Relaxed point defects in LaNdO3 (Pna21)

Each is one defect in a periodic cell, named by the atoms that it adds and removes. Nearby atoms may have rearranged, and its site needn't be the most stable one. Unless it was free, the lattice is the bulk crystal's, which may come from another functional.

One O vacancy (La16Nd16O47, charge +2), loosely relaxed in r2SCAN:
79
Lattice="0 -12.2256 0 12.3933 0 0 6.1967 -6.1128 8.827" pbc="T T T"
La 6.396 -9.158 1.013
La 12.583 -9.121 1.029
La 3.276 -6.136 1.019
La 12.591 -3.015 1.037
La 3.293 -12.285 1.082
La 9.666 -12.142 1.146
La 9.483 -6.159 1.052
La 6.294 -3.154 1.096
O 5.793 -11.497 1.168
O 2.585 -3.867 1.249
O 8.69 -3.798 1.193
O 11.856 -11.394 1.275
O 2.576 -10.034 1.256
O 8.804 -9.975 1.276
O 5.624 -5.301 1.275
O 11.831 -5.264 1.28
O 8.521 -13.157 2.962
O 11.641 -14.339 3.077
O 2.368 -13.15 3.095
O 5.462 -8.31 3.063
O 11.679 -8.273 3.103
O 2.365 -7 3.078
O 8.55 -6.987 3.08
O 5.425 -2.158 3.076
Nd 9.419 -3.063 3.337
Nd 6.342 -12.233 3.35
Nd 12.56 -12.197 3.415
Nd 3.212 -9.175 3.376
Nd 9.425 -9.145 3.405
Nd 6.283 -6.148 3.397
Nd 12.519 -6.098 3.379
Nd 3.205 -3.108 3.401
O 4.581 -10.962 4.255
O 10.758 -10.962 4.262
O 7.706 -10.471 4.311
O 4.595 -4.834 4.349
O 10.788 -4.835 4.346
O 13.856 -4.351 4.341
O 7.663 -4.34 4.255
O 13.897 -10.452 4.376
La 6.029 -15.289 5.418
La 12.187 -15.268 5.416
La 15.35 -12.253 5.386
La 9.112 -12.198 5.439
La 6.019 -9.236 5.407
La 9.05 -6.064 5.393
La 15.311 -6.108 5.427
La 12.204 -9.194 5.468
O 9.804 -14.459 5.646
O 16.049 -14.49 5.686
O 6.747 -13.033 5.667
O 12.951 -13.028 5.68
O 16.071 -8.356 5.679
O 9.865 -8.295 5.676
O 6.73 -6.965 5.662
O 13.022 -6.986 5.773
O 6.903 -16.203 7.486
O 13.088 -16.148 7.492
O 10.066 -11.286 7.466
O 16.257 -11.336 7.461
O 6.919 -10.048 7.509
O 10.014 -5.198 7.466
O 13.163 -9.95 7.582
O 16.105 -5.322 7.593
Nd 15.45 -9.302 7.75
Nd 12.079 -6.015 7.694
Nd 9.152 -15.252 7.781
Nd 15.356 -15.298 7.791
Nd 6.09 -12.232 7.794
Nd 12.281 -12.231 7.775
Nd 9.165 -9.136 7.777
Nd 6.055 -6.146 7.751
O 10.921 -13.978 8.704
O 7.804 -13.519 8.739
O 14.01 -13.507 8.747
O 10.968 -7.888 8.713
O 7.803 -7.358 8.749
O 17.085 -13.977 8.755
O 17.033 -7.88 8.781

One O vacancy (La16Nd16O47), relaxed in r2SCAN:
79
Lattice="0 -12.2256 0 12.3933 0 0 6.1967 -6.1128 8.827" pbc="T T T"
La 3.288 -12.254 1.028
La 9.484 -12.254 1.027
La 6.39 -9.174 1.025
La 12.583 -9.149 1.026
La 3.297 -6.139 1.049
La 9.449 -6.12 0.98
La 12.615 -3.026 1.022
La 6.425 -3.012 1.112
O 5.662 -11.414 1.267
O 11.845 -11.398 1.255
O 2.559 -10.002 1.256
O 8.75 -10.007 1.257
O 5.661 -5.272 1.26
O 11.837 -5.26 1.25
O 2.555 -3.895 1.27
O 8.76 -3.863 1.259
O 5.446 -14.381 3.124
O 2.343 -13.125 3.073
O 8.543 -13.137 3.072
O 5.477 -8.281 3.084
O 11.639 -8.251 3.075
O 2.355 -7.018 3.093
O 8.556 -6.994 3.063
O 11.66 -2.172 3.079
Nd 12.512 -6.08 3.347
Nd 6.305 -12.215 3.394
Nd 12.515 -12.235 3.367
Nd 3.243 -9.178 3.362
Nd 9.391 -9.164 3.355
Nd 6.318 -6.107 3.373
Nd 3.218 -3.052 3.388
Nd 9.436 -3.069 3.378
O 4.573 -10.939 4.333
O 10.766 -10.929 4.286
O 7.674 -10.448 4.311
O 13.859 -10.433 4.273
O 4.574 -4.833 4.328
O 10.783 -4.829 4.334
O 7.674 -4.329 4.317
O 13.871 -4.336 4.313
La 12.194 -9.159 5.311
La 5.997 -15.306 5.446
La 9.101 -12.201 5.424
La 9.1 -6.092 5.443
La 15.285 -6.091 5.439
La 12.201 -15.325 5.45
La 15.274 -12.175 5.47
La 6.013 -9.193 5.455
O 12.917 -6.934 5.648
O 9.849 -14.447 5.682
O 16.014 -14.443 5.68
O 6.756 -13.058 5.683
O 12.907 -13.053 5.667
O 9.844 -8.341 5.673
O 16.05 -8.331 5.674
O 6.747 -6.94 5.668
O 6.934 -16.176 7.501
O 13.134 -16.214 7.492
O 10.013 -11.373 7.496
O 16.283 -11.298 7.488
O 6.966 -10.066 7.495
O 10.033 -5.218 7.493
O 16.231 -5.226 7.494
Nd 9.161 -15.277 7.792
Nd 15.367 -15.285 7.783
Nd 12.216 -12.306 7.769
Nd 6.091 -12.227 7.799
Nd 9.221 -9.176 7.8
Nd 15.43 -9.149 7.791
Nd 12.262 -6.159 7.784
Nd 6.077 -6.118 7.786
O 17.099 -13.997 8.733
O 13.987 -13.536 8.708
O 7.827 -7.4 8.717
O 14.012 -7.429 8.715
O 10.897 -14.02 8.774
O 7.807 -13.516 8.77
O 10.917 -7.89 8.795
O 17.123 -7.87 8.751

One O vacancy (La16Nd16O47, charge -2), loosely relaxed in r2SCAN:
79
Lattice="0 -12.2256 0 12.3933 0 0 6.1967 -6.1128 8.827" pbc="T T T"
O 1.572 -7.462 0.016
O 4.679 -1.629 0.129
La 9.408 -6.092 0.882
La 9.483 -12.258 1.022
La 3.235 -12.23 1.031
La 12.562 -9.154 1.049
La 6.409 -9.101 0.992
La 6.389 -3.036 1.035
La 12.67 -3.021 0.983
La 3.305 -6.186 1.059
O 11.837 -11.417 1.24
O 5.673 -11.333 1.285
O 2.547 -9.965 1.252
O 8.797 -10.001 1.262
O 5.67 -5.336 1.263
O 11.88 -5.251 1.257
O 2.607 -3.903 1.28
O 8.785 -3.831 1.257
O 2.301 -13.158 3.045
O 8.539 -6.981 3.021
O 5.451 -14.395 3.14
O 8.554 -13.122 3.069
O 5.473 -8.273 3.083
O 11.619 -8.239 3.057
O 2.333 -7.033 3.132
O 11.649 -2.203 3.061
Nd 12.501 -12.258 3.371
Nd 6.282 -12.214 3.368
Nd 3.254 -9.189 3.361
Nd 9.41 -9.131 3.383
Nd 6.32 -6.109 3.385
Nd 12.482 -6.08 3.358
Nd 9.425 -3.078 3.362
Nd 3.218 -3.041 3.393
O 13.875 -10.476 4.2
O 4.573 -10.942 4.344
O 10.777 -10.921 4.312
O 7.662 -10.449 4.297
O 4.566 -4.838 4.339
O 7.671 -4.337 4.335
O 13.86 -4.33 4.321
O 10.767 -4.832 4.352
La 5.987 -15.301 5.445
La 9.085 -12.204 5.398
La 12.269 -9.188 5.354
La 15.26 -6.091 5.438
La 12.184 -15.303 5.477
La 15.234 -12.157 5.537
La 6.024 -9.218 5.482
La 9.086 -6.088 5.477
O 12.861 -13.048 5.629
O 9.834 -14.459 5.667
O 16.01 -14.455 5.688
O 6.767 -13.067 5.685
O 9.813 -8.307 5.666
O 16.039 -8.331 5.669
O 6.728 -6.947 5.658
O 12.91 -6.922 5.679
O 10.033 -17.408 7.489
O 6.927 -16.186 7.49
O 13.148 -16.225 7.494
O 16.418 -11.254 7.482
O 6.997 -10.057 7.487
O 16.221 -5.253 7.494
O 9.771 -11.569 7.565
Nd 12.152 -12.146 7.734
Nd 15.378 -15.291 7.788
Nd 9.146 -15.249 7.791
Nd 6.155 -12.22 7.817
Nd 9.383 -9.226 7.823
Nd 15.426 -9.156 7.778
Nd 6.073 -6.127 7.776
Nd 12.241 -6.148 7.816
O 14.012 -13.54 8.636
O 17.112 -13.99 8.707
O 17.151 -7.875 8.747
O 7.844 -7.383 8.673
O 14.003 -7.426 8.713
O 10.882 -14.042 8.771

One O vacancy (La16Nd16O47, charge -1, atomic moments summing to 0.5 μB), relaxed in r2SCAN:
79
Lattice="0 -12.2256 0 12.3933 0 0 6.1967 -6.1128 8.827" pbc="T T T"
O 4.694 -1.683 0.06
La 9.439 -6.115 0.938
La 9.483 -12.253 1.022
La 3.256 -12.24 1.026
La 12.569 -9.157 1.04
La 6.404 -9.124 1.01
La 12.652 -3.02 0.998
La 3.3 -6.171 1.06
La 6.4 -3.011 1.084
O 11.843 -11.417 1.247
O 5.666 -11.359 1.281
O 2.551 -9.982 1.252
O 8.781 -9.997 1.26
O 5.661 -5.293 1.255
O 11.864 -5.251 1.257
O 2.589 -3.901 1.277
O 8.755 -3.86 1.251
O 8.542 -6.991 3.036
O 5.445 -14.384 3.137
O 2.315 -13.143 3.051
O 8.542 -13.136 3.063
O 5.471 -8.272 3.082
O 11.627 -8.246 3.066
O 2.34 -7.029 3.123
O 11.65 -2.192 3.066
Nd 12.505 -12.251 3.372
Nd 6.287 -12.209 3.382
Nd 3.249 -9.185 3.359
Nd 9.404 -9.146 3.378
Nd 6.317 -6.104 3.376
Nd 12.494 -6.082 3.355
Nd 9.43 -3.08 3.361
Nd 3.211 -3.044 3.396
O 13.866 -10.458 4.223
O 4.571 -10.939 4.345
O 10.772 -10.926 4.31
O 7.665 -10.448 4.301
O 4.568 -4.832 4.332
O 10.769 -4.835 4.34
O 7.669 -4.332 4.322
O 13.86 -4.333 4.319
La 12.246 -9.17 5.336
La 5.993 -15.303 5.446
La 9.086 -12.215 5.403
La 15.273 -6.092 5.438
La 12.184 -15.316 5.467
La 15.251 -12.16 5.513
La 6.021 -9.204 5.474
La 9.089 -6.086 5.467
O 12.87 -13.057 5.644
O 9.833 -14.464 5.667
O 16.01 -14.446 5.686
O 6.761 -13.064 5.687
O 9.826 -8.317 5.669
O 16.042 -8.332 5.672
O 6.731 -6.939 5.656
O 12.914 -6.919 5.673
O 6.932 -16.184 7.493
O 13.145 -16.213 7.496
O 9.842 -11.522 7.547
O 16.366 -11.274 7.493
O 6.995 -10.059 7.49
O 10.037 -5.189 7.488
O 16.227 -5.235 7.494
Nd 12.179 -12.202 7.744
Nd 9.154 -15.256 7.793
Nd 15.372 -15.285 7.783
Nd 6.133 -12.222 7.813
Nd 9.326 -9.217 7.811
Nd 15.424 -9.155 7.785
Nd 6.074 -6.122 7.776
Nd 12.252 -6.141 7.807
O 17.105 -13.992 8.72
O 13.997 -13.521 8.663
O 17.137 -7.875 8.745
O 7.845 -7.396 8.677
O 14.005 -7.424 8.717
O 10.899 -14.029 8.767
O 7.78 -13.556 8.825

One O vacancy (La16Nd16O47, charge +1, atomic moments summing to 0.3 μB), relaxed in r2SCAN:
79
Lattice="0 -12.2256 0 12.3933 0 0 6.1967 -6.1128 8.827" pbc="T T T"
La 6.393 -9.143 1.023
La 12.582 -9.139 1.022
La 3.279 -6.138 1.018
La 9.485 -6.144 1.041
La 12.587 -3.022 1.03
La 3.291 -12.267 1.059
La 9.595 -12.185 1.083
La 6.318 -3.123 1.066
O 5.685 -11.42 1.223
O 8.714 -3.836 1.22
O 11.842 -11.403 1.264
O 2.551 -10.017 1.261
O 8.78 -9.996 1.264
O 5.635 -5.308 1.268
O 11.842 -5.275 1.266
O 2.57 -3.88 1.256
O 8.553 -13.124 3.017
O 2.364 -13.137 3.094
O 5.459 -8.292 3.075
O 11.671 -8.275 3.087
O 2.364 -7.005 3.08
O 8.557 -7.004 3.08
O 5.448 -2.16 3.077
O 11.65 -2.139 3.079
Nd 6.337 -12.226 3.353
Nd 12.536 -12.208 3.395
Nd 3.216 -9.175 3.376
Nd 9.429 -9.165 3.389
Nd 6.303 -6.13 3.393
Nd 12.522 -6.104 3.376
Nd 3.216 -3.088 3.388
Nd 9.417 -3.057 3.351
O 4.585 -10.955 4.292
O 10.779 -10.946 4.309
O 7.693 -10.46 4.314
O 4.587 -4.837 4.338
O 10.778 -4.829 4.317
O 7.674 -4.339 4.287
O 13.869 -4.343 4.333
O 13.887 -10.454 4.354
La 6.015 -15.3 5.432
La 12.188 -15.294 5.424
La 9.106 -12.198 5.437
La 15.326 -12.227 5.41
La 6.009 -9.221 5.424
La 9.086 -6.076 5.412
La 15.299 -6.099 5.448
La 12.203 -9.191 5.458
O 9.818 -14.456 5.66
O 16.046 -14.469 5.676
O 6.745 -13.046 5.665
O 12.943 -13.049 5.672
O 9.851 -8.32 5.672
O 16.047 -8.347 5.677
O 6.744 -6.959 5.665
O 12.959 -6.949 5.715
O 6.932 -16.197 7.485
O 13.112 -16.17 7.493
O 10.049 -11.31 7.48
O 16.244 -11.328 7.478
O 6.931 -10.061 7.499
O 13.143 -10.014 7.545
O 10.038 -5.217 7.483
O 16.203 -5.24 7.535
Nd 12.173 -6.062 7.743
Nd 9.165 -15.272 7.786
Nd 15.36 -15.278 7.784
Nd 6.082 -12.233 7.79
Nd 12.274 -12.236 7.775
Nd 15.414 -9.246 7.764
Nd 9.169 -9.149 7.781
Nd 6.071 -6.136 7.764
O 10.915 -13.992 8.72
O 17.094 -13.986 8.743
O 7.807 -13.52 8.732
O 14.01 -13.501 8.742
O 10.939 -7.891 8.732
O 7.808 -7.383 8.745
O 17.069 -7.886 8.751

One O vacancy (La16Nd16O47, charge +2), relaxed in HSE06:
79
Lattice="0 -12.2256 0 12.3933 0 0 6.1967 -6.1128 8.827" pbc="T T T"
La 6.398 -9.148 1.012
La 12.581 -9.121 1.026
La 3.273 -6.137 1.02
La 12.586 -3.013 1.028
La 3.274 -12.283 1.083
La 9.484 -6.173 1.052
La 6.287 -3.173 1.097
La 9.699 -12.126 1.153
O 5.798 -11.493 1.172
O 8.704 -3.795 1.196
O 11.882 -11.399 1.286
O 2.597 -10.02 1.267
O 8.825 -9.96 1.282
O 5.634 -5.316 1.288
O 11.852 -5.273 1.284
O 2.602 -3.86 1.261
O 8.506 -13.169 2.94
O 11.63 -14.332 3.077
O 2.356 -13.161 3.102
O 5.451 -8.291 3.07
O 11.67 -8.249 3.108
O 2.354 -7.018 3.082
O 8.539 -7.009 3.082
O 5.42 -2.149 3.077
Nd 6.341 -12.237 3.349
Nd 9.41 -3.05 3.342
Nd 12.547 -12.2 3.431
Nd 3.209 -9.178 3.388
Nd 9.428 -9.151 3.416
Nd 6.278 -6.15 3.412
Nd 12.514 -6.091 3.379
Nd 3.202 -3.107 3.411
O 4.583 -10.963 4.237
O 7.663 -4.341 4.236
O 10.757 -10.96 4.256
O 7.7 -10.474 4.291
O 4.586 -4.837 4.335
O 10.786 -4.831 4.319
O 13.859 -4.358 4.324
O 13.895 -10.458 4.36
La 6.026 -15.291 5.408
La 12.186 -15.272 5.407
La 15.356 -12.257 5.38
La 9.111 -12.188 5.44
La 6.019 -9.232 5.402
La 9.059 -6.068 5.377
La 15.308 -6.122 5.436
La 12.217 -9.176 5.471
O 9.785 -14.461 5.653
O 16.032 -14.502 5.693
O 6.729 -13.025 5.668
O 12.93 -13.017 5.688
O 16.052 -8.377 5.688
O 9.846 -8.314 5.685
O 6.712 -6.949 5.669
O 13.008 -6.967 5.806
O 6.912 -16.216 7.478
O 13.091 -16.154 7.494
O 10.077 -11.275 7.466
O 16.274 -11.324 7.459
O 6.936 -10.069 7.504
O 10.02 -5.183 7.458
O 13.18 -9.963 7.586
O 16.119 -5.297 7.598
Nd 12.052 -5.99 7.704
Nd 9.157 -15.254 7.793
Nd 15.356 -15.29 7.801
Nd 6.097 -12.235 7.799
Nd 12.279 -12.241 7.786
Nd 15.463 -9.325 7.755
Nd 9.177 -9.142 7.791
Nd 6.072 -6.143 7.762
O 10.918 -13.974 8.697
O 17.088 -13.974 8.741
O 7.806 -13.523 8.722
O 14.009 -13.505 8.735
O 10.969 -7.882 8.715
O 7.805 -7.368 8.733
O 17.036 -7.881 8.759

One O vacancy (La16Nd16O47, charge +1, atomic moments summing to 0.3 μB), relaxed in HSE06:
79
Lattice="0 -12.2256 0 12.3933 0 0 6.1967 -6.1128 8.827" pbc="T T T"
La 6.393 -9.141 1.021
La 12.584 -9.136 1.023
La 9.486 -6.161 1.041
La 3.278 -6.142 1.023
La 12.59 -3.03 1.027
La 3.275 -12.261 1.057
La 9.614 -12.17 1.087
La 6.314 -3.128 1.056
O 5.688 -11.42 1.223
O 8.73 -3.843 1.229
O 11.87 -11.41 1.276
O 2.573 -9.998 1.266
O 8.806 -9.973 1.274
O 5.649 -5.318 1.276
O 11.861 -5.29 1.27
O 2.592 -3.872 1.265
O 8.553 -13.133 3.016
O 11.642 -14.349 3.078
O 2.353 -13.154 3.095
O 5.452 -8.277 3.079
O 11.659 -8.255 3.092
O 2.351 -7.025 3.087
O 8.545 -7.02 3.082
O 5.44 -2.152 3.076
Nd 6.339 -12.23 3.347
Nd 12.534 -12.209 3.41
Nd 3.218 -9.177 3.386
Nd 9.426 -9.161 3.403
Nd 6.296 -6.131 3.404
Nd 12.517 -6.102 3.382
Nd 3.211 -3.09 3.399
Nd 9.41 -3.052 3.356
O 4.591 -10.956 4.275
O 10.779 -10.942 4.298
O 7.696 -10.464 4.298
O 13.889 -10.456 4.335
O 4.58 -4.839 4.328
O 10.776 -4.824 4.302
O 7.671 -4.34 4.27
O 13.867 -4.348 4.316
La 6.014 -15.301 5.426
La 12.192 -15.287 5.412
La 9.108 -12.195 5.439
La 15.331 -12.23 5.402
La 6.017 -9.22 5.416
La 9.083 -6.077 5.402
La 12.21 -9.183 5.457
La 15.292 -6.107 5.464
O 9.803 -14.463 5.666
O 16.026 -14.481 5.683
O 6.729 -13.037 5.666
O 12.923 -13.034 5.681
O 16.031 -8.37 5.688
O 9.831 -8.331 5.682
O 6.723 -6.944 5.671
O 12.926 -6.928 5.728
O 16.226 -17.441 7.543
O 6.941 -16.207 7.486
O 13.112 -16.173 7.49
O 10.057 -11.301 7.486
O 16.256 -11.32 7.481
O 6.942 -10.083 7.497
O 13.161 -10.039 7.543
O 10.035 -5.197 7.479
Nd 12.143 -6.036 7.742
Nd 9.165 -15.267 7.792
Nd 15.362 -15.278 7.793
Nd 6.087 -12.238 7.793
Nd 12.275 -12.244 7.786
Nd 15.428 -9.263 7.78
Nd 9.172 -9.157 7.792
Nd 6.083 -6.131 7.772
O 10.911 -13.992 8.709
O 17.099 -13.988 8.729
O 7.807 -13.52 8.717
O 14.01 -13.505 8.726
O 10.932 -7.883 8.72
O 17.078 -7.885 8.738
O 7.809 -7.391 8.729

One O vacancy (La16Nd16O47), relaxed in HSE06:
79
Lattice="0 -12.2256 0 12.3933 0 0 6.1967 -6.1128 8.827" pbc="T T T"
La 3.279 -12.247 1.025
La 6.388 -9.139 1.025
La 12.587 -9.141 1.021
La 3.283 -6.145 1.025
La 9.482 -6.146 1.026
La 6.317 -3.101 1.032
La 12.588 -3.028 1.023
La 9.564 -12.198 1.077
O 8.743 -3.86 1.247
O 5.622 -11.371 1.255
O 11.906 -11.413 1.261
O 2.559 -9.98 1.27
O 8.794 -9.984 1.271
O 5.659 -5.345 1.269
O 11.861 -5.29 1.264
O 2.586 -3.882 1.27
O 2.35 -13.15 3.088
O 8.576 -13.113 3.062
O 5.451 -8.268 3.087
O 11.653 -8.255 3.085
O 2.345 -7.032 3.088
O 8.546 -7.029 3.08
O 5.452 -2.15 3.077
O 11.644 -2.134 3.076
Nd 6.334 -12.227 3.339
Nd 12.526 -12.212 3.397
Nd 3.221 -9.175 3.383
Nd 9.43 -9.168 3.396
Nd 6.304 -6.12 3.402
Nd 12.521 -6.105 3.381
Nd 3.215 -3.082 3.395
Nd 9.406 -3.056 3.363
O 4.594 -10.952 4.298
O 10.794 -10.931 4.324
O 7.69 -10.459 4.294
O 13.887 -10.453 4.323
O 4.577 -4.84 4.321
O 10.769 -4.818 4.292
O 7.675 -4.339 4.291
O 13.873 -4.344 4.315
La 6.001 -15.309 5.44
La 12.194 -15.298 5.415
La 9.102 -12.199 5.433
La 15.32 -12.213 5.419
La 6.014 -9.211 5.422
La 9.101 -6.083 5.42
La 12.214 -9.186 5.458
La 15.287 -6.103 5.497
O 9.815 -14.461 5.672
O 16.022 -14.47 5.678
O 6.727 -13.045 5.668
O 12.924 -13.047 5.675
O 16.024 -8.365 5.684
O 9.823 -8.345 5.681
O 6.731 -6.942 5.675
O 12.879 -6.905 5.687
O 16.302 -17.381 7.496
O 6.953 -16.193 7.485
O 13.126 -16.183 7.483
O 10.049 -11.312 7.495
O 16.248 -11.342 7.491
O 6.945 -10.091 7.488
O 13.156 -10.089 7.512
O 9.994 -5.21 7.504
Nd 9.166 -15.275 7.792
Nd 15.37 -15.275 7.793
Nd 6.081 -12.238 7.793
Nd 12.273 -12.248 7.786
Nd 9.172 -9.162 7.793
Nd 15.411 -9.213 7.792
Nd 6.088 -6.118 7.787
Nd 12.218 -6.069 7.753
O 10.909 -14.005 8.716
O 17.102 -13.995 8.726
O 7.808 -13.515 8.718
O 14.009 -13.509 8.721
O 10.914 -7.889 8.717
O 17.1 -7.885 8.727
O 7.809 -7.416 8.725
